Relaxed structures from a DFT study of an O vacancy holding one H in amorphous In-Ga-Zn oxide (In:Ga:Zn = 4:1:1)

They can include metastable forms and reference structures, such as a clean host or a free molecule. Learned potentials proposed many of the starting structures, and made any amorphous part.

A periodic cell (Ga12HIn48O101Zn12, charge -1), relaxed in HSE06:
174
Lattice="13.0452 0 0 0 13.0452 0 0 0 13.0452" pbc="T T T"
O 3.295 8.392 0.108
Ga 2.545 12.633 0.32
O 5.399 6.01 0.441
O 9.857 5.465 0.529
O 7.676 8.044 0.51
O 0.856 9.634 0.524
In 12.653 11.434 0.5
H 10.14 2.252 0.64
O 0.343 6.808 0.6
O 12.263 4.21 0.683
O 8.55 11.124 0.682
O 6.052 9.967 0.752
In 6.592 12.1 0.788
O 2.588 1.347 0.904
O 6.411 3.556 1.102
O 10.973 8.217 1.074
Zn 10.765 0.846 1.271
In 4.096 10.089 1.295
O 2.327 4.358 1.394
O 12.675 1.572 1.513
In 4.424 4.341 1.507
In 8.411 4.279 1.54
O 7.478 0.888 1.575
In 11.539 6.189 1.583
O 4.599 12.175 1.642
In 1.649 8.046 1.827
Zn 6.412 6.929 1.869
O 1.617 12.088 1.911
In 8.046 9.605 1.978
Ga 12.224 3.242 2.376
O 11.98 11.071 2.443
Ga 6.431 2.198 2.519
In 1.393 1.029 2.701
O 7.863 5.847 2.745
O 4.628 2.628 2.818
O 2.437 6.538 2.934
O 3.011 9.471 2.905
O 12.864 5.228 3.04
In 11.387 9.06 2.981
O 10.169 0.521 3.06
Ga 1.646 4.782 3.076
Zn 1.086 10.662 3.068
O 7.127 11.266 3.119
O 5.222 5.548 3.237
O 6.913 8.32 3.214
O 7.805 3.317 3.354
O 0.364 8.803 3.378
O 0.779 2.924 3.475
O 10.784 6.911 3.46
In 4.56 12.859 3.528
O 9.386 9.27 3.591
In 8.274 12.935 3.682
O 6.279 0.87 3.993
In 10.019 2.848 4.076
Ga 6.74 4.841 4.133
In 8.781 7.158 4.11
In 11.43 12.212 4.165
O 0.152 0.196 4.296
O 2.952 0.82 4.324
In 3.792 6.51 4.478
In 6.215 9.796 4.487
Zn 3.87 2.911 4.628
O 2.7 4.561 4.612
O 4.539 11.104 4.685
In 11.986 5.78 4.839
Ga 3.25 9.611 4.891
O 1.681 10.797 5.028
O 4.741 8.329 5.082
O 11.629 10.193 5.073
O 8.577 1.498 5.199
O 10.263 4.685 5.248
O 9.57 12.03 5.231
Zn 0.038 2.445 5.273
O 5.855 3.61 5.322
O 7.301 6.136 5.351
O 11.203 2.131 5.706
O 2.264 8.134 5.659
In 0.372 9.158 5.682
In 9.612 9.962 5.674
In 1.654 12.811 5.691
In 6.68 1.697 5.95
O 12.298 7.451 5.984
O 0.06 4.411 6.122
O 9.242 7.871 6.097
O 7.506 10.138 6.071
Zn 4.483 11.815 6.639
O 6.126 12.733 6.587
O 0.966 1.458 6.701
O 3.522 2.966 6.69
In 2.055 4.5 6.734
O 3.891 5.814 6.707
In 9.818 0.857 6.778
O 3.801 9.997 6.984
In 10.936 3.852 7.088
In 7.548 7.051 7.17
Ga 7.374 11.553 7.232
O 11.623 12.89 7.25
In 5.276 4.269 7.265
In 3.782 7.866 7.274
In 10.892 7.57 7.451
O 2.874 12.601 7.459
O 6.396 2.57 7.798
O 9.307 2.719 7.811
O 0.254 10.223 7.778
Zn 2.82 1.639 7.998
O 10.255 9.589 7.98
O 8.628 12.668 7.954
Ga 12.763 1.095 8.11
O 10.303 5.652 8.069
O 5.706 7.762 8.249
O 6.957 5.304 8.375
O 12.117 2.789 8.479
In 2.525 10.599 8.473
In 11.447 11.302 8.593
O 2.361 8.124 8.799
O 7.283 10.511 8.845
O 1.919 4.655 8.9
O 12.438 7.279 8.894
O 8.247 7.732 9.025
In 8.396 3.876 9.237
Zn 0.35 8.962 9.215
O 1.283 1.451 9.266
Zn 5.64 9.461 9.306
Ga 5.793 1.951 9.428
O 4.095 2.618 9.364
Ga 8.835 9.473 9.422
O 6.027 0.175 9.635
In 1.342 6.509 9.805
Ga 6.583 6.725 9.829
O 4.206 10.609 9.774
O 12.252 12.89 9.771
In 11.163 5.903 9.974
O 9.754 11.135 10.025
In 7.924 12.363 9.98
In 0.268 3.248 10.087
O 1.45 10.87 10.219
O 6.941 2.924 10.542
O 10.047 4.243 10.489
O 5.099 5.637 10.514
In 1.268 12.897 10.541
In 3.381 4.115 10.605
O 12.945 5.199 10.844
O 0.806 8.254 11.004
O 5.848 8.285 11.035
In 4.829 12.146 11.04
O 8.968 0.584 11.248
Zn 11.025 0.597 11.194
O 7.674 5.951 11.186
O 3.199 0.346 11.43
O 10.812 7.288 11.41
O 8.623 9.191 11.35
O 2.572 5.918 11.496
O 12.049 2.232 11.552
O 6.702 11.238 11.577
O 1.63 3.204 11.712
In 2.102 9.65 11.838
In 6.395 4.49 12.029
In 4.345 7.009 12.001
O 11.766 10.254 12.002
Ga 6.906 9.381 12.18
In 9.844 10.912 12.151
O 4.469 3.572 12.347
In 9.028 7.103 12.338
In 7.623 1.618 12.438
In 10.619 3.616 12.386
O 5.777 0.638 12.503
In 12.309 8.329 12.471
O 0.804 12.832 12.531
Zn 4.05 1.732 12.636
O 3.369 11.106 12.645
O 8.436 3.473 12.656
In 1.086 4.991 12.814
Zn 0.602 1.854 12.862
O 10.98 12.618 12.905

A periodic cell (Ga12HIn48O101Zn12, charge +1), relaxed in r2SCAN:
174
Lattice="13.0452 0 0 0 13.0452 0 0 0 13.0452" pbc="T T T"
O 3.251 8.407 0.151
O 9.821 5.453 0.383
Ga 2.645 12.647 0.357
O 12.258 4.227 0.547
O 5.359 6.038 0.479
O 7.605 8.08 0.516
O 0.818 9.647 0.547
In 12.688 11.506 0.506
O 0.289 6.837 0.599
O 7.103 3.526 0.67
O 6.049 10.076 0.738
O 8.584 11.191 0.751
In 6.627 12.205 0.761
O 2.583 1.39 0.915
O 10.845 8.238 1.009
In 4.086 10.104 1.29
Zn 10.753 0.715 1.396
O 12.603 1.568 1.434
O 2.2 4.304 1.393
In 4.284 4.469 1.498
In 11.479 6.186 1.518
O 4.519 12.271 1.551
In 8.708 4.323 1.732
O 7.551 0.854 1.794
In 1.628 8.034 1.829
Zn 6.4 6.927 1.88
O 1.588 12.08 1.896
In 7.972 9.642 1.997
Ga 12.313 3.298 2.195
O 11.894 11.122 2.417
O 10.478 3.436 2.532
Ga 6.483 2.153 2.606
O 4.755 2.746 2.611
In 1.36 1.031 2.677
O 7.818 5.845 2.761
O 2.417 6.488 2.909
In 11.312 9.076 2.94
O 2.981 9.469 2.901
O 12.785 5.182 2.988
Zn 1.053 10.633 3.043
Ga 1.577 4.769 3.089
O 10.133 0.608 3.166
O 5.162 5.543 3.234
O 6.849 8.316 3.212
O 6.996 11.272 3.161
O 0.293 8.787 3.349
O 0.668 2.901 3.45
O 7.691 3.344 3.446
O 10.713 6.884 3.406
In 4.531 12.783 3.518
O 9.325 9.277 3.608
In 8.209 12.893 3.741
O 6.145 0.896 4.074
In 8.707 7.17 4.111
Ga 6.625 4.827 4.192
In 11.392 12.206 4.221
O 0.118 0.216 4.269
O 2.951 0.879 4.272
In 9.7 2.791 4.347
In 3.727 6.465 4.514
In 6.144 9.758 4.519
Zn 3.888 2.873 4.592
O 2.658 4.473 4.59
O 4.461 11.073 4.699
In 11.878 5.733 4.801
Ga 3.183 9.568 4.906
O 1.604 10.746 4.999
O 4.691 8.281 5.118
O 11.591 10.174 5.065
Zn 13.009 2.349 5.231
O 8.432 1.408 5.333
O 10.172 4.639 5.336
O 7.211 6.147 5.349
O 9.513 11.989 5.252
O 5.71 3.588 5.383
O 2.192 8.05 5.619
In 1.635 12.76 5.629
O 11.14 2.069 5.701
In 0.296 9.078 5.661
In 9.587 9.92 5.715
O 12.178 7.39 5.985
In 6.514 1.65 6.054
O 13.024 4.349 6.094
O 9.196 7.826 6.111
O 7.451 10.041 6.116
O 6.059 12.664 6.645
O 0.915 1.4 6.67
O 3.472 2.875 6.694
In 1.994 4.434 6.724
O 3.817 5.754 6.725
Zn 4.437 11.733 6.69
In 9.792 0.798 6.85
O 3.691 9.942 6.932
In 11.006 3.79 7.14
In 7.417 7.126 7.138
Ga 7.327 11.483 7.246
O 11.614 12.829 7.234
In 3.731 7.813 7.27
O 2.808 12.549 7.414
In 5.165 4.189 7.456
In 10.785 7.462 7.5
Zn 2.723 1.527 7.806
O 0.219 10.153 7.785
O 6.587 2.62 7.866
O 9.424 2.612 7.992
O 10.231 9.552 8.012
O 8.607 12.574 7.953
Ga 12.787 1.012 8.133
O 10.186 5.521 8.185
O 5.645 7.796 8.263
O 6.905 5.37 8.391
O 12.182 2.72 8.506
In 2.437 10.523 8.457
In 11.455 11.253 8.607
O 2.336 8.135 8.809
O 1.893 4.624 8.893
O 12.391 7.179 8.871
O 7.264 10.49 8.887
O 8.219 7.742 9.012
In 8.467 4.076 9.134
O 1.419 1.452 9.245
Zn 0.235 8.89 9.206
O 4.415 3.028 9.301
Zn 5.587 9.485 9.282
Ga 8.831 9.464 9.442
Ga 5.989 2.095 9.548
O 4.241 10.76 9.615
O 6.096 0.301 9.694
O 12.397 12.849 9.712
In 1.337 6.497 9.783
Ga 6.599 6.781 9.832
H 9.26 1.529 9.963
In 0.386 3.258 10.047
In 7.932 12.344 9.972
In 11.144 5.854 10.082
O 9.758 11.152 10.078
O 1.47 10.886 10.238
In 1.442 12.919 10.539
O 9.997 4.207 10.604
O 5.107 5.724 10.564
O 9.238 0.888 10.703
O 7.162 3.052 10.682
In 3.425 4.151 10.695
O 12.973 5.196 10.85
O 0.76 8.257 10.982
O 5.809 8.373 11.036
In 4.874 12.18 10.999
Zn 11.265 0.541 11.147
O 7.712 6.02 11.186
O 10.785 7.413 11.333
O 8.598 9.215 11.376
O 3.35 0.445 11.509
O 12.207 2.194 11.537
O 2.573 5.964 11.509
O 6.756 11.323 11.585
O 1.726 3.231 11.697
In 2.048 9.661 11.851
In 6.374 4.641 12.031
In 4.327 7.094 12.007
O 11.809 10.337 11.993
Ga 6.881 9.419 12.19
In 9.857 10.849 12.211
In 10.618 3.376 12.397
In 9.041 7.182 12.375
O 4.523 3.615 12.493
In 12.284 8.373 12.469
O 0.882 12.845 12.511
O 6.048 0.818 12.557
In 7.922 1.894 12.55
O 3.387 11.101 12.589
Zn 4.243 1.742 12.803
Zn 0.738 1.856 12.842
In 1.054 5.029 12.772
O 10.895 12.713 12.864

A periodic cell (Ga12HIn48O101Zn12, charge +1), relaxed in HSE06:
174
Lattice="13.0452 0 0 0 13.0452 0 0 0 13.0452" pbc="T T T"
O 3.256 8.414 0.136
Ga 2.624 12.646 0.344
O 9.825 5.46 0.413
O 5.355 6.04 0.491
O 7.627 8.097 0.516
O 0.817 9.641 0.546
In 12.679 11.498 0.498
O 7.142 3.558 0.643
O 12.259 4.228 0.552
O 0.299 6.83 0.601
O 6.048 10.082 0.735
O 8.559 11.175 0.718
In 6.628 12.214 0.761
O 2.577 1.379 0.915
O 10.882 8.217 1.023
In 4.088 10.111 1.275
Zn 10.741 0.736 1.378
O 12.597 1.576 1.429
O 2.219 4.337 1.394
In 4.299 4.467 1.499
In 11.488 6.186 1.526
O 4.535 12.263 1.564
In 8.712 4.326 1.747
O 7.533 0.838 1.845
In 1.629 8.035 1.826
Zn 6.423 6.929 1.879
O 1.567 12.085 1.878
In 7.97 9.652 2
Ga 12.303 3.296 2.199
O 11.897 11.099 2.404
O 10.467 3.419 2.548
O 4.77 2.757 2.613
In 1.341 1.023 2.671
Ga 6.481 2.132 2.661
O 7.821 5.84 2.778
O 2.395 6.504 2.928
In 11.319 9.063 2.931
O 2.981 9.476 2.877
O 12.78 5.173 2.996
Zn 1.054 10.627 3.025
Ga 1.575 4.778 3.085
O 10.13 0.571 3.15
O 6.864 8.323 3.216
O 7.022 11.257 3.179
O 5.155 5.538 3.251
O 0.29 8.779 3.339
O 0.658 2.889 3.444
O 10.711 6.868 3.414
O 7.685 3.349 3.458
In 4.514 12.772 3.521
O 9.338 9.263 3.589
In 8.218 12.881 3.744
O 6.109 0.885 4.107
In 8.713 7.171 4.113
Ga 6.62 4.832 4.205
In 11.382 12.185 4.187
O 0.102 0.189 4.255
O 2.927 0.847 4.257
In 9.692 2.801 4.366
In 3.718 6.468 4.509
In 6.146 9.751 4.519
Zn 3.891 2.9 4.595
O 2.646 4.483 4.589
O 4.468 11.061 4.689
In 11.879 5.728 4.805
Ga 3.182 9.561 4.894
O 1.601 10.732 4.984
O 4.68 8.281 5.094
O 11.589 10.162 5.058
Zn 13.001 2.35 5.24
O 9.525 11.979 5.242
O 8.427 1.401 5.326
O 10.192 4.631 5.35
O 5.708 3.582 5.395
O 7.232 6.144 5.359
O 2.19 8.053 5.616
In 0.296 9.066 5.631
In 1.613 12.739 5.604
O 11.125 2.075 5.708
In 9.584 9.915 5.687
O 12.186 7.384 5.981
In 6.515 1.632 6.063
O 13.035 4.35 6.097
O 9.196 7.835 6.117
O 7.46 10.063 6.094
O 0.882 1.353 6.667
O 3.443 2.885 6.705
In 1.994 4.454 6.73
O 3.816 5.755 6.721
Zn 4.428 11.721 6.683
O 6.046 12.659 6.666
In 9.78 0.815 6.858
O 3.678 9.927 6.923
In 11.011 3.794 7.149
In 7.427 7.101 7.152
Ga 7.332 11.489 7.238
In 3.725 7.811 7.264
O 11.571 12.845 7.276
O 2.788 12.531 7.378
In 5.154 4.178 7.457
In 10.801 7.471 7.49
Zn 2.672 1.502 7.762
O 0.217 10.169 7.798
O 6.561 2.609 7.853
O 8.582 12.604 7.948
O 9.419 2.641 7.989
O 10.24 9.542 8.032
Ga 12.769 1.007 8.149
O 10.212 5.538 8.187
O 5.64 7.785 8.248
O 6.918 5.363 8.405
In 2.439 10.526 8.443
O 12.193 2.727 8.506
In 11.452 11.251 8.606
O 2.329 8.118 8.798
O 1.884 4.637 8.89
O 12.394 7.18 8.871
O 7.275 10.496 8.874
O 8.194 7.751 9.013
In 8.487 4.094 9.15
O 1.414 1.443 9.248
Zn 0.257 8.875 9.188
O 4.449 3.089 9.319
Zn 5.602 9.476 9.278
Ga 8.83 9.468 9.438
Ga 6 2.118 9.55
O 4.264 10.781 9.56
O 6.099 0.329 9.728
O 12.404 12.836 9.718
In 1.346 6.496 9.795
Ga 6.602 6.785 9.84
H 9.249 1.519 9.968
In 0.395 3.263 10.043
In 7.921 12.347 9.963
In 11.163 5.871 10.08
O 9.75 11.163 10.074
O 1.523 10.893 10.239
In 1.442 12.914 10.536
O 10.006 4.244 10.612
O 5.116 5.74 10.588
O 9.226 0.88 10.702
O 7.179 3.069 10.677
In 3.431 4.159 10.717
O 12.982 5.197 10.845
O 0.764 8.263 10.985
O 5.81 8.381 11.044
In 4.865 12.169 10.969
Zn 11.266 0.544 11.15
O 7.706 6.036 11.203
O 10.788 7.393 11.358
O 8.603 9.223 11.368
O 3.362 0.426 11.514
O 12.203 2.207 11.525
O 2.582 5.963 11.512
O 6.734 11.326 11.566
O 1.725 3.244 11.692
In 2.037 9.662 11.862
In 6.378 4.65 12.031
In 4.336 7.097 12.021
O 11.792 10.317 12.02
Ga 6.891 9.432 12.189
In 9.852 10.854 12.197
In 10.626 3.391 12.389
In 9.043 7.173 12.381
In 7.935 1.923 12.541
O 4.536 3.611 12.499
In 12.289 8.363 12.471
O 0.871 12.842 12.496
O 6.093 0.836 12.585
O 3.371 11.1 12.596
Zn 4.263 1.729 12.812
Zn 0.728 1.856 12.838
In 1.057 5.03 12.773
O 10.9 12.699 12.862

A periodic cell (Ga12HIn48O101Zn12, charge +1), relaxed in r2SCAN:
174
Lattice="13.0452 0 0 0 13.0452 0 0 0 13.0452" pbc="T T T"
O 3.261 8.393 0.144
O 9.831 5.443 0.39
Ga 2.647 12.632 0.373
O 5.403 6.018 0.467
O 7.624 8.076 0.515
In 12.659 11.488 0.497
O 7.228 3.429 0.57
O 12.254 4.237 0.593
O 0.302 6.838 0.585
O 0.833 9.653 0.552
O 8.582 11.19 0.737
O 6.057 10.031 0.757
In 6.618 12.162 0.752
O 2.587 1.386 0.916
Zn 10.712 1.032 1.041
O 10.857 8.223 1.01
In 4.093 10.084 1.29
O 12.614 1.619 1.441
O 2.208 4.292 1.386
In 4.283 4.487 1.481
In 11.492 6.189 1.498
O 4.532 12.241 1.56
In 8.764 4.249 1.716
O 7.564 0.832 1.794
In 1.637 8.021 1.818
Zn 6.459 6.922 1.859
In 8.016 9.629 1.989
O 1.658 12.088 1.953
Ga 12.289 3.318 2.257
O 12.003 11.039 2.443
Ga 6.474 2.119 2.592
O 4.775 2.773 2.592
In 1.357 1.039 2.67
O 10.454 3.342 2.735
O 7.864 5.809 2.733
O 10.245 0.456 2.902
O 2.426 6.47 2.892
In 11.345 9.027 2.942
O 2.992 9.447 2.906
O 12.801 5.186 2.997
Zn 1.071 10.596 3.021
Ga 1.595 4.751 3.086
O 7.026 11.251 3.146
O 5.149 5.584 3.216
O 6.908 8.292 3.227
H 10.468 1.305 3.318
O 7.64 3.366 3.434
O 10.742 6.883 3.397
O 0.319 8.728 3.378
O 0.691 2.911 3.463
In 4.491 12.775 3.511
O 9.367 9.281 3.604
In 8.201 12.893 3.699
O 6.123 0.877 4.056
In 8.734 7.144 4.11
Ga 6.572 4.841 4.161
In 11.48 12.103 4.202
O 0.103 0.248 4.275
O 2.949 0.904 4.282
In 3.711 6.493 4.514
In 6.173 9.754 4.507
Zn 3.877 2.867 4.603
In 9.476 3.197 4.635
O 2.669 4.484 4.598
O 4.479 11.069 4.694
In 11.974 5.828 4.798
Ga 3.203 9.575 4.906
O 1.613 10.759 4.993
O 4.718 8.29 5.119
O 11.607 10.154 5.1
O 9.572 12.038 5.143
O 8.437 1.435 5.226
Zn 12.986 2.344 5.212
O 7.251 6.082 5.346
O 5.701 3.581 5.373
O 10.196 4.926 5.46
O 11.09 2.179 5.563
O 2.222 8.044 5.615
In 1.631 12.78 5.631
In 0.331 9.097 5.692
In 9.586 9.938 5.701
In 6.515 1.639 6.03
O 12.205 7.431 6.035
O 13.041 4.393 6.103
O 9.177 7.84 6.102
O 7.482 10.132 6.084
O 6.043 12.687 6.646
O 0.897 1.427 6.663
O 3.473 2.872 6.7
In 2.017 4.44 6.733
O 3.835 5.759 6.731
Zn 4.434 11.736 6.68
In 9.82 0.854 6.768
O 3.687 9.95 6.931
In 7.439 7.082 7.138
In 11.11 3.896 7.157
O 11.615 12.863 7.186
In 3.752 7.821 7.283
Ga 7.334 11.536 7.255
O 2.808 12.56 7.406
In 5.181 4.192 7.45
In 10.769 7.479 7.514
O 9.374 2.787 7.652
Zn 2.724 1.53 7.82
O 6.584 2.601 7.848
O 0.228 10.171 7.785
O 8.61 12.668 7.916
O 10.224 9.573 7.954
Ga 12.778 1.02 8.133
O 10.201 5.55 8.228
O 5.673 7.796 8.254
O 6.932 5.349 8.397
O 12.14 2.716 8.521
In 2.443 10.533 8.47
In 11.447 11.271 8.567
O 2.333 8.133 8.801
O 1.877 4.623 8.893
O 12.382 7.195 8.897
O 7.27 10.532 8.876
O 8.237 7.757 9.001
In 8.492 3.985 9.107
O 1.395 1.439 9.234
Zn 0.23 8.905 9.213
O 4.401 3.03 9.285
Zn 5.612 9.49 9.285
Ga 8.832 9.489 9.427
Ga 5.96 2.074 9.516
O 4.229 10.722 9.639
O 6.057 0.286 9.681
O 12.331 12.877 9.701
In 1.327 6.503 9.787
Ga 6.631 6.773 9.835
In 0.39 3.248 10.048
O 9.772 11.149 10.005
In 7.94 12.399 9.97
In 11.131 5.838 10.109
O 1.448 10.896 10.239
O 7.15 3.022 10.645
O 10.01 4.143 10.594
O 5.13 5.711 10.561
In 1.367 12.926 10.565
In 3.438 4.158 10.697
O 12.97 5.182 10.86
O 0.772 8.261 10.985
O 5.833 8.354 11.027
In 4.847 12.175 11.01
Zn 11.101 0.586 11.098
O 9.056 0.628 11.169
O 7.739 6.016 11.188
O 10.791 7.394 11.349
O 8.608 9.242 11.365
O 3.305 0.437 11.486
O 12.237 2.146 11.506
O 2.583 5.962 11.506
O 6.712 11.296 11.586
O 1.738 3.231 11.699
In 2.058 9.666 11.847
In 6.412 4.621 12.017
In 4.35 7.085 12.002
O 11.778 10.316 11.985
Ga 6.889 9.426 12.179
In 9.837 10.948 12.153
In 7.831 1.767 12.422
In 10.651 3.339 12.4
In 9.054 7.189 12.384
O 4.549 3.609 12.488
In 12.284 8.38 12.461
O 5.949 0.762 12.576
O 3.396 11.094 12.596
O 0.893 12.823 12.556
Zn 4.194 1.743 12.78
Zn 0.747 1.849 12.846
In 1.056 5.021 12.775
O 10.991 12.674 12.854

A periodic cell (Ga12HIn48O101Zn12, charge +1), relaxed in HSE06:
174
Lattice="13.0452 0 0 0 13.0452 0 0 0 13.0452" pbc="T T T"
O 3.267 8.397 0.132
O 9.836 5.455 0.425
Ga 2.624 12.631 0.354
O 7.275 3.448 0.528
O 5.402 6.017 0.478
O 7.647 8.091 0.518
In 12.655 11.482 0.493
O 12.266 4.241 0.594
O 0.314 6.831 0.591
O 0.832 9.647 0.554
O 8.559 11.172 0.709
O 6.055 10.036 0.756
In 6.617 12.169 0.752
O 2.576 1.376 0.913
Zn 10.699 1.031 1.025
O 10.894 8.202 1.024
In 4.094 10.09 1.275
O 12.61 1.62 1.434
O 2.229 4.329 1.39
In 4.299 4.481 1.485
In 11.503 6.185 1.508
O 4.54 12.231 1.574
In 8.766 4.246 1.722
In 1.637 8.022 1.82
O 7.543 0.81 1.851
Zn 6.483 6.923 1.857
O 1.625 12.094 1.927
In 8.01 9.639 1.994
Ga 12.285 3.313 2.251
O 11.987 11.024 2.428
Ga 6.472 2.097 2.648
O 4.79 2.775 2.59
In 1.338 1.031 2.661
O 10.45 3.335 2.738
O 7.864 5.797 2.749
O 10.237 0.447 2.891
O 2.401 6.49 2.92
In 11.348 9.016 2.935
O 2.989 9.459 2.884
O 12.793 5.176 3.009
Zn 1.075 10.591 3.003
Ga 1.59 4.762 3.084
O 5.14 5.572 3.231
O 6.922 8.297 3.233
O 7.043 11.234 3.166
H 10.461 1.297 3.29
O 7.64 3.364 3.446
O 10.737 6.87 3.407
O 0.313 8.73 3.369
O 0.68 2.899 3.455
In 4.477 12.761 3.514
O 9.376 9.267 3.588
In 8.201 12.88 3.712
O 6.091 0.864 4.093
In 8.732 7.144 4.111
Ga 6.571 4.845 4.171
In 11.466 12.085 4.172
O 0.083 0.224 4.261
O 2.927 0.874 4.264
In 3.706 6.492 4.511
In 6.174 9.746 4.51
Zn 3.872 2.885 4.607
In 9.484 3.18 4.627
O 2.655 4.491 4.598
O 4.484 11.057 4.689
In 11.959 5.814 4.804
Ga 3.2 9.569 4.896
O 1.609 10.747 4.979
O 4.706 8.291 5.093
O 11.604 10.149 5.098
O 9.577 12.022 5.12
O 8.431 1.43 5.238
Zn 12.976 2.347 5.219
O 5.696 3.575 5.378
O 7.256 6.088 5.353
O 10.202 4.895 5.466
O 11.076 2.183 5.587
O 2.218 8.05 5.615
In 1.61 12.759 5.604
In 0.329 9.089 5.666
In 9.584 9.929 5.678
In 6.511 1.623 6.04
O 12.211 7.424 6.024
O 13.043 4.39 6.106
O 9.178 7.841 6.105
O 7.491 10.147 6.069
O 0.867 1.38 6.658
O 3.442 2.883 6.707
In 2.012 4.459 6.736
O 3.832 5.762 6.725
Zn 4.427 11.725 6.674
O 6.035 12.681 6.671
In 9.803 0.879 6.795
O 3.676 9.935 6.924
In 7.447 7.065 7.149
In 11.106 3.894 7.167
O 11.57 12.88 7.224
In 3.745 7.819 7.278
Ga 7.337 11.536 7.253
In 5.168 4.186 7.446
O 2.786 12.542 7.368
In 10.787 7.488 7.504
O 9.38 2.797 7.698
Zn 2.671 1.505 7.77
O 6.558 2.599 7.828
O 0.225 10.183 7.792
O 8.593 12.683 7.916
O 10.228 9.566 7.963
Ga 12.761 1.017 8.148
O 10.23 5.567 8.228
O 5.665 7.79 8.241
O 6.945 5.348 8.409
O 12.163 2.729 8.517
In 2.45 10.537 8.457
In 11.442 11.27 8.56
O 2.33 8.121 8.793
O 1.87 4.64 8.886
O 12.388 7.2 8.895
O 7.281 10.54 8.871
O 8.213 7.768 9.002
In 8.515 4.018 9.13
O 1.393 1.43 9.237
Zn 0.256 8.893 9.198
O 4.437 3.097 9.297
Zn 5.623 9.486 9.286
Ga 8.832 9.493 9.425
Ga 5.972 2.102 9.509
O 4.257 10.761 9.58
O 6.072 0.323 9.719
O 12.342 12.862 9.701
In 1.338 6.503 9.797
Ga 6.634 6.782 9.842
In 0.407 3.256 10.044
O 9.775 11.154 10.002
In 7.939 12.403 9.967
In 11.157 5.856 10.106
O 1.496 10.896 10.238
O 7.165 3.045 10.633
O 10.022 4.184 10.609
O 5.142 5.729 10.586
In 1.37 12.916 10.556
In 3.451 4.17 10.717
O 12.984 5.186 10.855
O 0.776 8.265 10.99
O 5.833 8.365 11.036
In 4.846 12.175 10.985
Zn 11.11 0.587 11.101
O 9.048 0.629 11.164
O 7.735 6.032 11.204
O 10.796 7.377 11.373
O 8.612 9.251 11.36
O 3.313 0.419 11.495
O 12.242 2.16 11.491
O 2.595 5.965 11.507
O 6.693 11.303 11.575
O 1.745 3.248 11.693
In 2.045 9.665 11.861
In 6.417 4.632 12.018
In 4.362 7.088 12.017
O 11.764 10.295 12.018
In 9.838 10.945 12.146
Ga 6.9 9.441 12.181
In 7.83 1.788 12.383
In 10.665 3.351 12.396
In 9.058 7.178 12.392
O 4.563 3.608 12.493
In 12.289 8.367 12.466
O 0.88 12.816 12.534
O 5.978 0.775 12.605
O 3.38 11.091 12.602
Zn 4.208 1.734 12.796
Zn 0.739 1.849 12.836
In 1.065 5.026 12.774
O 10.992 12.661 12.848
